Relaxed point defects in SiTeAl2 (Pna21)

Each is one defect in a periodic cell, named by the atoms that it adds and removes. Nearby atoms may have rearranged, and its site needn't be the most stable one. Unless it was free, the lattice is the bulk crystal's, which may come from another functional.

One Te vacancy (Al24Si12Te11, charge +2), relaxed in r2SCAN:
47
Lattice="-7.2767 0 6.9308 0 -8.388 6.9308 7.2767 8.388 6.9308" pbc="T T T"
Al 0.493 0.842 2.394
Si -0.604 -1.033 3.458
Al 3.589 5.053 5.755
Al -0.479 -0.888 5.888
Al 2.898 1.284 6.138
Al -0.939 2.606 6.078
Al -0.694 -5.431 6.209
Te -3.021 -1.043 6.899
Si 0.629 1.027 6.928
Si 4.286 3.104 6.944
Te 0.63 -3.145 6.973
Al -3.18 -5.053 9.305
Al 0.495 0.845 9.35
Al -3.142 3.315 9.362
Al 4.145 3.305 9.367
Al -2.958 -1.265 9.634
Al 4.328 -1.244 9.641
Al 0.702 -2.971 9.739
Al -6.579 -2.943 9.67
Al 4.371 7.167 9.689
Al 0.717 5.478 10.103
Si -4.273 -3.159 10.347
Si -0.65 -1.054 10.346
Si 3.069 5.237 10.342
Te -4.248 -7.33 10.375
Te -0.641 -5.266 10.376
Si 3.032 -3.153 10.364
Te -4.248 1.048 10.361
Te 3.018 1.039 10.363
Te -0.597 3.134 10.394
Te 6.669 3.154 10.396
Al -0.676 -0.531 12.682
Al -4.155 -3.305 12.763
Al 3.164 5.059 12.791
Al -4.333 -7.116 13.122
Al 2.953 1.265 13.091
Al -0.674 2.922 13.159
Si -6.628 -7.336 13.834
Te -3.063 -1.022 13.836
Si 4.27 3.16 13.815
Te 0.617 5.239 13.847
Si -3.058 -5.159 13.866
Te 4.284 -1.026 13.866
Si 0.683 1.013 13.882
Al 0.503 0.883 16.312
Si -0.664 -0.986 17.302
Al -0.477 -0.836 19.746

One Te vacancy (Al24Si12Te11, charge -2), loosely relaxed in r2SCAN:
47
Lattice="-7.2767 0 6.9308 0 -8.388 6.9308 7.2767 8.388 6.9308" pbc="T T T"
Al 0.546 0.891 2.375
Si -0.609 -0.989 3.407
Al 2.256 4.403 5.792
Al -0.494 -0.84 5.851
Al -0.705 -5.422 6.193
Al -4.165 1.346 6.207
Al -0.191 3.17 6.213
Al 2.938 1.108 6.371
Si 4.141 3.169 6.839
Te 0.643 -3.147 6.88
Te -3.004 -1.076 6.945
Si 0.605 0.944 7.044
Al -3.166 -5.029 9.288
Al -3.097 3.337 9.343
Al 4.027 3.416 9.268
Al 0.444 0.785 9.509
Al 0.685 -2.967 9.631
Al 4.367 7.183 9.553
Al -6.553 -2.905 9.661
Al -2.819 -1.294 9.834
Al 4.296 -1.275 9.82
Si 2.859 5.372 10.18
Te -0.631 -5.269 10.326
Te -0.531 3.255 10.292
Te -4.247 -7.306 10.356
Si -4.251 -3.164 10.41
Si 2.945 -3.23 10.436
Te -4.204 1.022 10.436
Te 3.019 1.097 10.416
Te 6.602 3.238 10.363
Si -0.529 -1.143 10.722
Al 3.065 5.105 12.658
Al -4.031 -3.391 12.849
Al -0.81 2.948 13.03
Al 2.93 1.261 13.197
Al -0.215 -1.226 13.351
Si -6.532 -7.279 13.803
Si -2.685 -5.184 13.83
Te 4.239 -1.05 13.783
Si 0.581 1.071 13.824
Si 4.237 3.234 13.764
Te 0.584 5.24 13.836
Te -2.96 -1.154 13.982
Al 0.656 -2.541 15.911
Al 0.419 0.948 16.262
Si -0.636 -0.978 17.324
Al -0.46 -0.801 19.746

One Te vacancy (Al24Si12Te11, charge +1, atomic moments summing to 0.2 μB), relaxed in r2SCAN:
47
Lattice="-7.2767 0 6.9308 0 -8.388 6.9308 7.2767 8.388 6.9308" pbc="T T T"
Al 0.49 0.851 2.397
Si -0.609 -1.034 3.448
Al 3.369 5.046 5.823
Al -0.486 -0.849 5.876
Al -0.688 -5.43 6.203
Al 2.907 1.261 6.182
Al -0.802 2.827 6.158
Te 0.623 -3.131 6.947
Te -3.021 -1.046 6.9
Si 0.616 1.049 6.935
Si 4.287 3.111 6.918
Al -3.17 -5.046 9.313
Al 4.14 3.306 9.341
Al 0.485 0.847 9.356
Al -3.16 3.329 9.368
Al 0.687 -2.97 9.709
Al -6.572 -2.942 9.66
Al -2.953 -1.258 9.65
Al 4.323 -1.251 9.66
Al 4.366 7.155 9.67
Al 0.703 5.462 9.904
Si 3.045 5.233 10.324
Te -4.243 -7.333 10.376
Te -0.642 -5.262 10.39
Si -4.27 -3.156 10.362
Si 3.004 -3.15 10.382
Si -0.646 -1.054 10.368
Te -4.255 1.049 10.38
Te 3.019 1.043 10.376
Te -0.606 3.14 10.389
Te 6.669 3.15 10.384
Al -0.575 -0.698 12.749
Al -4.142 -3.309 12.786
Al 3.15 5.058 12.778
Al -4.321 -7.113 13.129
Al 2.968 1.256 13.117
Al -0.676 2.899 13.139
Si -6.627 -7.34 13.833
Te -3.034 -1.035 13.848
Si 4.279 3.17 13.816
Te 0.62 5.233 13.841
Si -3.03 -5.17 13.869
Te 4.277 -1.053 13.85
Si 0.689 1.014 13.87
Al 0.503 0.871 16.295
Si -0.656 -1.001 17.298
Al -0.471 -0.847 19.739

One Te vacancy (Al24Si12Te11, charge -1, atomic moments summing to 0.3 μB), loosely relaxed in r2SCAN:
47
Lattice="-7.2767 0 6.9308 0 -8.388 6.9308 7.2767 8.388 6.9308" pbc="T T T"
Al 0.523 0.895 2.388
Si -0.614 -0.998 3.408
Al -0.503 -0.8 5.845
Al 2.537 4.751 5.93
Al -0.695 -5.425 6.194
Al -4.214 1.315 6.21
Al 2.936 1.156 6.304
Al -0.31 3.235 6.286
Te 0.628 -3.12 6.881
Te -3.009 -1.079 6.932
Si 4.185 3.157 6.863
Si 0.608 1.029 6.996
Al 0.683 5.608 9.231
Al -3.147 -5.037 9.32
Al 4.094 3.364 9.294
Al 0.479 0.827 9.444
Al -3.136 3.346 9.363
Al 0.691 -2.968 9.622
Al 4.361 7.156 9.581
Al -6.555 -2.915 9.664
Al -2.879 -1.277 9.758
Al 4.303 -1.274 9.766
Si 2.943 5.297 10.246
Te -0.556 3.222 10.317
Te -4.237 -7.325 10.366
Te -0.611 -5.242 10.391
Si -4.255 -3.163 10.399
Si 2.949 -3.195 10.44
Te -4.224 1.034 10.417
Te 3.036 1.074 10.41
Te 6.64 3.198 10.369
Si -0.574 -1.102 10.553
Al 3.099 5.058 12.714
Al -4.074 -3.369 12.835
Al -0.34 -1.077 13.071
Al -0.77 2.947 13.063
Al 2.944 1.226 13.179
Si -6.58 -7.319 13.809
Te 4.161 -1.151 13.785
Si 0.61 1.058 13.833
Si 4.259 3.182 13.802
Te 0.598 5.229 13.842
Si -2.785 -5.174 13.852
Te -2.987 -1.122 13.932
Al 0.458 0.91 16.269
Si -0.63 -1.016 17.284
Al -0.482 -0.857 19.721

One Te vacancy (Al24Si12Te11, charge -3, atomic moments summing to 0.2 μB), relaxed in r2SCAN:
47
Lattice="-7.2767 0 6.9308 0 -8.388 6.9308 7.2767 8.388 6.9308" pbc="T T T"
Al 0.536 0.9 2.375
Si -0.614 -0.989 3.406
Al 2.265 4.242 5.745
Al -0.499 -0.841 5.854
Al -0.7 -5.413 6.197
Al 2.889 1.169 6.341
Al -0.138 3.183 6.293
Te 0.645 -3.141 6.89
Te -3.013 -1.072 6.938
Si 4.175 3.155 6.865
Si 0.589 0.935 7.065
Al -3.165 -5.014 9.279
Al -3.103 3.349 9.344
Al 4.02 3.433 9.274
Al 0.43 0.762 9.524
Al 4.363 7.188 9.545
Al 0.677 -2.978 9.662
Al -6.551 -2.904 9.662
Al -2.821 -1.279 9.834
Al 4.297 -1.274 9.825
Si 2.827 5.391 10.146
Te -0.552 3.217 10.319
Te -4.245 -7.295 10.358
Te -0.651 -5.274 10.353
Si -4.253 -3.158 10.42
Te -4.219 1.033 10.438
Te 3.008 1.111 10.425
Te 6.605 3.228 10.368
Si 2.941 -3.228 10.458
Si -0.535 -1.152 10.744
Al 3.062 5.117 12.618
Al -4.017 -3.382 12.862
Al -0.799 2.918 13.036
Al -4.154 -7.006 13.14
Al 2.941 1.28 13.193
Al -0.247 -1.216 13.369
Si -6.517 -7.269 13.797
Si -2.662 -5.172 13.835
Te 4.295 -0.997 13.779
Si 0.602 1.073 13.831
Si 4.236 3.257 13.752
Te 0.589 5.244 13.835
Te -2.988 -1.114 13.978
Al 0.635 -2.596 15.783
Al 0.419 0.911 16.262
Si -0.611 -1.044 17.299
Al -0.433 -0.792 19.723

One Si vacancy (Al24Si11Te12, charge -4), loosely relaxed in r2SCAN:
47
Lattice="-7.2767 0 6.9308 0 -8.388 6.9308 7.2767 8.388 6.9308" pbc="T T T"
Al 0.308 0.693 1.623
Si -0.557 -0.955 3.319
Al -0.478 -0.848 5.807
Al 3.056 5.059 5.902
Al 2.928 1.265 6.171
Al -0.917 2.875 6.162
Al -0.486 -6.068 6.572
Te 0.602 -3.122 6.899
Te -2.992 -1.03 6.895
Si 0.598 1.072 6.886
Si 4.244 3.168 6.895
Al -3.129 -5.082 9.348
Al 0.499 0.852 9.325
Al 4.186 3.36 9.326
Al -3.187 3.287 9.35
Al -6.576 -2.96 9.629
Al 0.723 -2.968 9.628
Al -2.893 -1.267 9.622
Al 4.361 7.169 9.649
Al 4.447 -1.239 9.782
Al 0.748 5.525 9.75
Te -4.259 -7.327 10.408
Te -0.587 -5.278 10.389
Si -4.247 -3.154 10.38
Si 3.039 -3.15 10.386
Si -0.588 -1.057 10.374
Te -4.173 1.015 10.416
Te 3.047 1.061 10.397
Te -0.591 3.179 10.379
Te 6.667 3.165 10.363
Si 3.076 5.235 10.412
Al -4.171 -3.374 12.835
Al -0.496 -0.863 12.81
Al 3.297 5.004 12.863
Al 2.96 1.243 13.228
Al -0.686 3.01 13.155
Al -5.245 -7.018 13.492
Si -3.27 -5.402 13.848
Te 4.184 -1.113 13.837
Si 0.61 1.054 13.812
Si 4.439 3.081 13.848
Te 0.711 5.253 13.813
Te 0.486 -3.197 13.892
Te -3.009 -1.051 13.9
Al 0.521 0.903 16.254
Si -0.52 -0.941 17.469
Al -0.09 -0.255 19.907

One Si vacancy (Al24Si11Te12, charge +2), relaxed in r2SCAN:
47
Lattice="-7.2767 0 6.9308 0 -8.388 6.9308 7.2767 8.388 6.9308" pbc="T T T"
Al 0.513 0.885 2.421
Si -0.631 -1.062 3.33
Al -0.473 -0.814 5.773
Al 3.129 5.033 5.894
Al -0.658 -5.459 6.244
Al 2.93 1.254 6.22
Al -0.746 2.886 6.198
Te 0.627 -3.145 6.899
Te -3.046 -1.016 6.895
Si 0.627 1.015 6.905
Si 4.274 3.154 6.918
Al 0.473 0.849 9.34
Al -3.161 -5.066 9.4
Al 4.123 3.306 9.356
Al -3.15 3.38 9.358
Al -2.914 -1.246 9.637
Al -6.546 -2.987 9.682
Al 0.72 -2.903 9.658
Al 4.343 -1.229 9.728
Al 0.723 5.427 9.711
Al 4.299 7.125 9.703
Te -0.603 -5.234 10.337
Te -4.258 1.06 10.321
Te -4.302 -7.346 10.448
Si -4.24 -3.128 10.369
Si 3.014 -3.132 10.402
Si -0.631 -1.03 10.383
Te 3.009 1.052 10.384
Te -0.622 3.144 10.375
Te 6.688 3.106 10.446
Si 3.031 5.195 10.407
Al -4.117 -3.287 12.795
Al -0.492 -0.864 12.811
Al 3.228 5.019 12.822
Al -0.555 7.423 12.831
Al 2.918 1.247 13.113
Al -0.723 2.937 13.099
Al -4.418 -7.138 13.177
Si 0.63 1.049 13.825
Si -3.083 -5.218 13.851
Te 0.582 -3.164 13.881
Te -3.004 -1.037 13.879
Te 4.241 -1.023 13.896
Si 4.291 3.073 13.911
Te 0.645 5.234 13.878
Al 0.493 0.877 16.243
Si -0.591 -1.002 17.327

One Si vacancy (Al24Si11Te12, charge -2), loosely relaxed in r2SCAN:
47
Lattice="-7.2767 0 6.9308 0 -8.388 6.9308 7.2767 8.388 6.9308" pbc="T T T"
Al 0.671 0.916 2.367
Si -0.557 -0.968 3.387
Al -0.547 -0.835 5.857
Al 3.185 5.065 5.887
Al -0.516 -5.523 6.227
Al -1.066 2.765 6.218
Al 2.91 1.26 6.267
Te 0.563 -3.075 6.922
Te -3.033 -1.036 6.925
Si 0.564 1.065 6.907
Si 4.289 3.155 6.922
Al -3.161 -5.126 9.299
Al 0.477 0.854 9.338
Al -3.226 3.285 9.328
Al 4.186 3.375 9.344
Al -6.522 -2.916 9.645
Al -2.87 -1.322 9.606
Al 4.391 7.229 9.601
Al 0.72 -2.951 9.679
Al 4.409 -1.257 9.711
Al 0.778 5.49 9.651
Te -0.606 3.184 10.341
Te 6.713 3.173 10.344
Te -4.247 -7.348 10.366
Te -0.621 -5.253 10.425
Si -4.216 -3.191 10.375
Si 3.039 -3.155 10.388
Si -0.596 -1.048 10.394
Te 3.052 1.06 10.352
Si 3.103 5.289 10.363
Te -4.128 0.991 10.52
Al -4.207 -3.434 12.827
Al -0.491 -0.893 12.826
Al 3.305 5.049 12.81
Al 2.99 1.227 13.13
Al -0.675 2.963 13.097
Al -5.767 -7.002 13.811
Te 0.535 -3.217 13.847
Te 4.461 -0.999 13.781
Si 0.651 1.032 13.772
Si 4.386 3.093 13.799
Te 0.722 5.221 13.809
Si -3.506 -5.554 13.851
Te -3.029 -1.108 13.887
Al 0.573 0.881 16.203
Si -0.537 -0.985 17.307
Al 0.044 -0.616 19.693

One Si vacancy (Al24Si11Te12, charge -3, atomic moments summing to 0.4 μB), loosely relaxed in r2SCAN:
47
Lattice="-7.2767 0 6.9308 0 -8.388 6.9308 7.2767 8.388 6.9308" pbc="T T T"
Al 0.482 0.866 1.853
Si -0.56 -0.935 3.298
Al -0.494 -0.856 5.792
Al 3.113 5.072 5.898
Al 2.927 1.262 6.195
Al -0.927 2.832 6.19
Al -0.476 -5.969 6.518
Te 0.549 -3.187 6.897
Te -3.006 -1.027 6.893
Si 0.601 1.038 6.895
Si 4.261 3.166 6.904
Al -3.156 -5.095 9.344
Al 0.493 0.85 9.335
Al 4.189 3.36 9.339
Al -3.205 3.295 9.352
Al 0.709 -2.961 9.639
Al -6.57 -2.945 9.618
Al -2.899 -1.271 9.617
Al 4.357 7.195 9.64
Al 0.752 5.521 9.731
Al 4.423 -1.234 9.759
Te -4.276 -7.334 10.417
Te -0.602 -5.269 10.403
Si -4.25 -3.154 10.373
Si 3.028 -3.142 10.385
Si -0.603 -1.051 10.38
Te -4.212 1.011 10.422
Te 3.039 1.066 10.391
Te -0.603 3.178 10.362
Te 6.683 3.166 10.389
Si 3.084 5.249 10.4
Al -4.205 -3.401 12.822
Al -0.509 -0.879 12.816
Al 3.292 5.012 12.851
Al -0.681 3.008 13.133
Al 2.954 1.237 13.204
Al -5.235 -7.145 13.555
Te 4.295 -1.058 13.828
Si 0.607 1.046 13.798
Si 4.414 3.073 13.846
Te 0.707 5.269 13.806
Si -3.312 -5.433 13.85
Te 0.51 -3.2 13.886
Te -3.036 -1.086 13.892
Al 0.517 0.906 16.235
Si -0.538 -0.945 17.424
Al -0.04 -0.289 19.832

One Si vacancy (Al24Si11Te12, charge +1, atomic moments summing to 0.3 μB), loosely relaxed in r2SCAN:
47
Lattice="-7.2767 0 6.9308 0 -8.388 6.9308 7.2767 8.388 6.9308" pbc="T T T"
Al 0.374 1.086 2.098
Si -0.597 -0.939 3.239
Al -0.482 -0.77 5.709
Al 3.179 5.03 5.893
Al -4.63 1.044 6.211
Al 2.906 1.262 6.189
Al -0.844 2.872 6.231
Al -0.557 -5.583 6.664
Te 0.587 -3.109 6.933
Te -3.015 -1.067 6.881
Si 0.605 1.033 6.905
Si 4.3 3.128 6.926
Al 0.473 0.87 9.345
Al -3.209 3.353 9.325
Al -3.203 -5.038 9.418
Al 4.191 3.286 9.386
Al -2.95 -1.208 9.639
Al 4.34 7.121 9.643
Al -6.579 -2.963 9.695
Al 0.697 -2.855 9.689
Al 4.362 -1.234 9.746
Al 0.751 5.445 9.688
Te -4.369 1.076 10.267
Te -0.64 3.168 10.344
Te -4.295 -7.37 10.408
Te -0.664 -5.163 10.409
Si -4.27 -3.095 10.39
Si 3.007 -3.133 10.398
Si -0.662 -0.981 10.401
Te 3.017 1.048 10.397
Si 3.068 5.192 10.389
Te 6.719 3.096 10.587
Al -4.164 -3.333 12.817
Al -0.51 -0.867 12.833
Al 3.272 4.978 12.814
Al -0.185 7.538 12.819
Al 2.962 1.187 13.146
Al -0.697 2.929 13.072
Si -3.239 -5.36 13.824
Te 4.403 -1.034 13.832
Si 0.645 1.039 13.822
Te 0.58 -3.174 13.871
Te -3.03 -1.06 13.884
Si 4.299 3.044 13.933
Te 0.709 5.178 13.867
Al 0.487 0.915 16.247
Si -0.559 -0.994 17.319

One Si vacancy (Al24Si11Te12, charge -1, atomic moments summing to 0.3 μB), loosely relaxed in r2SCAN:
47
Lattice="-7.2767 0 6.9308 0 -8.388 6.9308 7.2767 8.388 6.9308" pbc="T T T"
Al 0.726 0.896 2.431
Si -0.556 -0.982 3.395
Al -0.569 -0.854 5.859
Al 3.169 5.053 5.886
Al -0.563 -5.58 6.131
Al -1.029 2.752 6.213
Al 2.917 1.254 6.287
Te 0.558 -3.159 6.91
Te -3.109 -0.979 6.936
Si 0.569 1.025 6.922
Si 4.285 3.161 6.932
Al -3.149 -5.139 9.312
Al -3.203 3.302 9.347
Al 0.48 0.85 9.356
Al 4.181 3.374 9.352
Al -6.51 -2.914 9.646
Al -2.873 -1.313 9.615
Al 4.394 7.232 9.616
Al 0.724 -2.962 9.677
Al 4.396 -1.251 9.7
Al 0.792 5.477 9.66
Te 3.056 1.062 10.347
Te -0.595 3.187 10.342
Te 6.73 3.154 10.325
Te -4.253 -7.352 10.373
Te -0.602 -5.273 10.405
Si -4.207 -3.194 10.363
Si 3.039 -3.148 10.391
Si -0.595 -1.06 10.388
Si 3.115 5.29 10.377
Te -4.093 1.002 10.542
Al -4.196 -3.416 12.81
Al -0.497 -0.889 12.817
Al 3.295 5.068 12.823
Al 2.973 1.234 13.105
Al -0.686 2.997 13.092
Te 4.429 -0.985 13.793
Si 0.644 1.056 13.75
Si 4.375 3.081 13.807
Te 0.697 5.298 13.809
Al -5.622 -7.023 13.868
Si -3.457 -5.505 13.859
Te 0.538 -3.215 13.853
Te -3.033 -1.109 13.886
Al 0.59 0.875 16.172
Si -0.54 -0.982 17.268
Al -0.149 -0.579 19.661

One Al vacancy (Al23Si12Te12, charge -3), relaxed in r2SCAN:
47
Lattice="-7.2767 0 6.9308 0 -8.388 6.9308 7.2767 8.388 6.9308" pbc="T T T"
Al 0.457 0.919 2.483
Si -0.587 -1.055 3.429
Al 3.164 5.043 5.683
Al -0.441 -0.921 5.873
Al -0.668 -5.354 6.205
Al 2.879 1.249 6.192
Al -0.774 2.905 6.189
Al -4.365 1.288 6.293
Si 4.23 3.174 6.874
Te 0.615 -3.145 6.987
Te -2.984 -1.032 6.958
Si 0.586 1.019 6.96
Al 4.118 3.34 9.318
Al -3.067 -5.068 9.395
Al 0.454 0.733 9.411
Al -3.302 3.574 9.455
Al -6.492 -2.936 9.673
Al 4.305 -1.444 9.744
Al 0.703 5.415 9.661
Al 4.372 7.141 9.673
Al -2.65 -1.27 9.785
Si 2.594 -3.025 10.298
Si -0.313 -1.347 10.319
Te 6.687 3.152 10.349
Te -4.277 -7.348 10.413
Te -0.604 -5.218 10.422
Si -4.165 -3.118 10.359
Te -4.238 1.082 10.377
Te 3.069 1.053 10.368
Te -0.606 3.132 10.376
Si 3.03 5.248 10.384
Al -0.508 -0.864 12.673
Al -4.196 -3.34 12.799
Al 3.192 5.076 12.826
Al 2.909 1.289 13.111
Al -0.728 2.927 13.099
Te 4.234 -1.045 13.843
Si 0.602 1.008 13.819
Te 0.621 5.245 13.835
Si -6.688 -7.328 13.878
Si -3.053 -5.184 13.936
Te 0.609 -3.166 13.861
Te -3.026 -1.059 13.86
Si 4.279 3.154 13.864
Al 0.471 0.833 16.255
Si -0.642 -1.057 17.304
Al -0.506 -0.83 19.741

One Al vacancy (Al23Si12Te12, charge -2, atomic moments summing to 0.4 μB), loosely relaxed in r2SCAN:
47
Lattice="-7.2767 0 6.9308 0 -8.388 6.9308 7.2767 8.388 6.9308" pbc="T T T"
Al 0.475 0.868 2.474
Si -0.595 -1.081 3.428
Al 3.029 5.11 5.775
Al -0.427 -0.926 5.862
Al -0.657 -5.378 6.192
Al 2.899 1.27 6.171
Al -0.796 2.874 6.221
Al -4.375 1.263 6.288
Si 4.215 3.224 6.837
Te 0.639 -3.162 6.911
Si 0.606 1.011 6.935
Te -2.949 -1.049 6.966
Al 4.139 3.421 9.289
Al -3.066 -5.107 9.397
Al 0.527 0.756 9.384
Al -3.513 3.569 9.42
Al -6.458 -2.92 9.649
Al -2.437 -1.432 9.732
Al 4.211 -1.27 9.676
Al 0.666 5.392 9.72
Al 4.349 7.146 9.692
Si -4.119 -3.123 10.339
Te 6.707 3.171 10.341
Te -4.303 -7.366 10.414
Si 2.448 -2.839 10.354
Si 0.001 -1.428 10.354
Te -4.183 1.03 10.371
Te 3.088 1.155 10.373
Te -0.72 3.122 10.368
Si 3.006 5.262 10.411
Te -0.622 -5.312 10.469
Al -0.404 -0.9 12.72
Al -4.171 -3.338 12.769
Al 3.201 5.065 12.845
Al 2.923 1.304 13.142
Al -0.741 2.951 13.089
Te -3 -1.035 13.81
Si 0.602 1.041 13.819
Te 0.624 5.248 13.828
Si -6.693 -7.353 13.874
Si -3.087 -5.189 13.927
Te 0.569 -3.192 13.933
Te 4.211 -1.04 13.86
Si 4.302 3.155 13.872
Al 0.425 0.811 16.256
Si -0.715 -1.09 17.313
Al -0.532 -0.842 19.745

One interstitial Te atom (Al24Si12Te13, charge -2), loosely relaxed in r2SCAN:
49
Lattice="-7.2767 0 6.9308 0 -8.388 6.9308 7.2767 8.388 6.9308" pbc="T T T"
Al 0.413 0.868 2.469
Si -0.628 -1.021 3.556
Al 3.579 5.064 5.839
Al -0.56 -0.717 5.999
Al -0.872 -5.48 6.229
Al -4.619 1.024 6.229
Al 2.64 1.643 6.159
Si 0.322 1.446 6.886
Si 4.416 3.098 6.944
Si 0.405 -7.409 6.956
Te 0.272 -3.189 6.975
Te -3.1 -1.072 7.025
Te 2.727 -0.711 7.363
Al 0.676 0.758 9.19
Al -3.221 3.325 9.277
Al 4.163 3.335 9.373
Al -3.205 -5.018 9.451
Al 0.803 5.437 9.593
Al 0.696 -2.971 9.705
Al -6.577 -2.906 9.706
Al 4.37 7.128 9.719
Al -2.916 -1.227 9.822
Te -0.603 3.138 10.295
Te -4.295 -7.374 10.423
Si 3.056 -3.163 10.388
Si -0.542 -1.002 10.355
Te -4.316 1.075 10.423
Te 6.689 3.143 10.418
Si 3.065 5.223 10.447
Te -0.698 -5.207 10.461
Si -4.299 -3.103 10.493
Te 3.103 1.069 10.474
Al -0.102 -1.062 12.762
Al -4.374 -3.279 12.945
Al 3.142 5.03 12.874
Al -0.639 2.852 13.021
Al -1.223 -5.157 13.244
Al 2.892 1.235 13.174
Si -3.553 -5.411 13.837
Te 1.255 -3.162 13.839
Si 0.618 0.962 13.84
Te -1.914 -2.651 13.856
Te 4.325 -1.01 13.893
Te 0.581 5.221 13.857
Si 4.147 3.123 13.951
Al 0.477 0.833 16.264
Al -2.899 -1.36 16.373
Si -0.621 -1.083 17.239
Al -0.541 -0.894 19.686

One interstitial Te atom (Al24Si12Te13, charge -1, atomic moments summing to 0.4 μB), loosely relaxed in r2SCAN:
49
Lattice="-7.2767 0 6.9308 0 -8.388 6.9308 7.2767 8.388 6.9308" pbc="T T T"
Al 0.419 0.874 2.458
Si -0.631 -1.024 3.523
Al 3.475 5.045 5.818
Al -0.553 -0.791 5.962
Al 2.685 1.654 6.097
Al -0.861 -5.513 6.213
Al -4.54 1.02 6.232
Te 0.346 -3.243 6.942
Si 0.396 1.305 6.905
Si 4.388 3.137 6.948
Te -3.069 -1.116 7.017
Te 2.759 -0.691 7.252
Al 0.584 0.862 9.296
Al -3.201 3.336 9.28
Al -3.191 -5.034 9.444
Al 4.132 3.345 9.375
Al 4.323 -1.286 9.52
Al 0.694 -2.964 9.664
Al -6.586 -2.918 9.693
Al 0.762 5.465 9.663
Al 4.356 7.126 9.714
Al -2.916 -1.238 9.804
Te -0.624 3.165 10.338
Te -4.285 -7.372 10.422
Si 3.031 -3.157 10.364
Si -0.552 -1.008 10.353
Te -4.304 1.081 10.388
Te 6.666 3.146 10.41
Te -0.67 -5.198 10.457
Si -4.299 -3.116 10.453
Te 3.058 1.086 10.478
Si 3.042 5.233 10.45
Al -0.174 -1.01 12.765
Al -4.346 -3.383 12.876
Al 3.139 5.009 12.874
Al -0.651 2.862 13.074
Al -1.001 -5.113 13.238
Al 2.888 1.233 13.192
Si -3.361 -5.439 13.819
Si -6.812 -7.406 13.88
Te 1.102 -3.2 13.864
Te -2.017 -2.521 13.92
Te 4.281 -1.04 13.89
Si 0.614 0.969 13.868
Si 4.167 3.11 13.947
Te 0.584 5.215 13.863
Al 0.472 0.841 16.292
Si -0.658 -1.051 17.277
Al -0.546 -0.895 19.723

One interstitial Si atom (Al24Si13Te12, charge +2), loosely relaxed in r2SCAN:
49
Lattice="-7.2767 0 6.9308 0 -8.388 6.9308 7.2767 8.388 6.9308" pbc="T T T"
Al 0.444 0.907 2.383
Si -0.631 -0.994 3.421
Al -0.514 -0.859 5.837
Al 3.086 5.186 5.88
Al 2.961 1.171 6.087
Al -0.741 -5.39 6.193
Al -0.804 3.045 6.15
Te 0.597 -3.087 6.922
Te -3.033 -0.99 6.877
Si 0.605 1.139 6.919
Si 4.184 3.184 6.902
Si 1.952 2.995 7.872
Al -3.195 -5.017 9.32
Al -3.19 3.373 9.343
Al 0.471 0.901 9.387
Al 4.174 3.373 9.424
Al -2.957 -1.234 9.612
Al -6.571 -2.897 9.654
Al 0.684 -2.92 9.667
Al 4.341 -1.24 9.683
Al 0.67 5.509 9.674
Al 4.335 7.196 9.666
Si -0.663 -1.011 10.32
Te -4.277 1.074 10.34
Si 2.993 5.288 10.328
Te -4.275 -7.298 10.368
Te -0.642 -5.207 10.37
Si -4.274 -3.114 10.357
Si 2.988 -3.124 10.379
Te 3.03 1.066 10.389
Te -0.644 3.2 10.387
Te 6.69 3.191 10.375
Al -0.581 -0.702 12.723
Al -4.164 -3.307 12.774
Al 3.112 5.088 12.767
Al -4.393 -7.09 13.106
Al 2.882 1.333 13.147
Al -0.685 3.015 13.111
Si -6.685 -7.292 13.824
Te 0.507 -3.021 13.833
Te -3.037 -1.034 13.849
Si 0.579 1.093 13.848
Si 4.233 3.217 13.824
Te 0.565 5.302 13.835
Si -3.079 -5.195 13.851
Te 4.224 -0.976 13.862
Al 0.471 0.889 16.278
Si -0.651 -0.983 17.312
Al -0.531 -0.792 19.733

One interstitial Si atom (Al24Si13Te12, charge -2), loosely relaxed in r2SCAN:
49
Lattice="-7.2767 0 6.9308 0 -8.388 6.9308 7.2767 8.388 6.9308" pbc="T T T"
Al 0.47 0.88 2.436
Si -0.581 -1.031 3.481
Al 3.409 5.07 5.798
Al -0.516 -0.794 5.915
Al -0.81 -5.474 6.172
Al 2.707 1.513 6.185
Al -1.011 2.964 6.244
Te 0.472 -3.145 6.923
Te -3.07 -0.984 6.939
Si 0.462 1.183 6.946
Si 4.315 3.172 6.933
Al -3.214 3.298 9.279
Al -3.139 -5.092 9.375
Al 0.526 0.91 9.382
Al 4.107 3.267 9.38
Al -6.573 -2.96 9.662
Al 0.748 -2.905 9.684
Al -2.927 -1.248 9.683
Al 4.407 7.108 9.674
Al 0.937 5.477 9.867
Te -4.272 -7.385 10.348
Si -4.26 -3.165 10.345
Si 3.106 -3.132 10.313
Te -0.613 -5.209 10.437
Si -0.621 -1.008 10.352
Te -4.289 1.047 10.389
Te 3.036 1.003 10.366
Te 6.697 3.089 10.356
Te -0.609 3.175 10.357
Si 3.217 5.19 10.536
Al -4.246 -3.231 12.782
Al -0.857 -1.042 12.794
Al 3.215 5.039 12.934
Al 2.795 1.199 13.046
Al -4.554 -7.172 13.072
Al -0.699 2.857 13.094
Si 0.491 0.851 13.739
Si -3.34 -5.253 13.79
Te -3.457 -0.821 13.787
Te 0.617 5.22 13.846
Si -6.783 -7.374 13.868
Te 4.365 -1.005 13.852
Si 4.176 3.045 13.888
Si -1.116 -3.198 13.995
Te 1.374 -2.51 14.226
Al -2.323 -2.096 15.982
Al 0.491 0.766 16.169
Si -0.558 -1.077 17.318
Al -0.483 -0.879 19.723
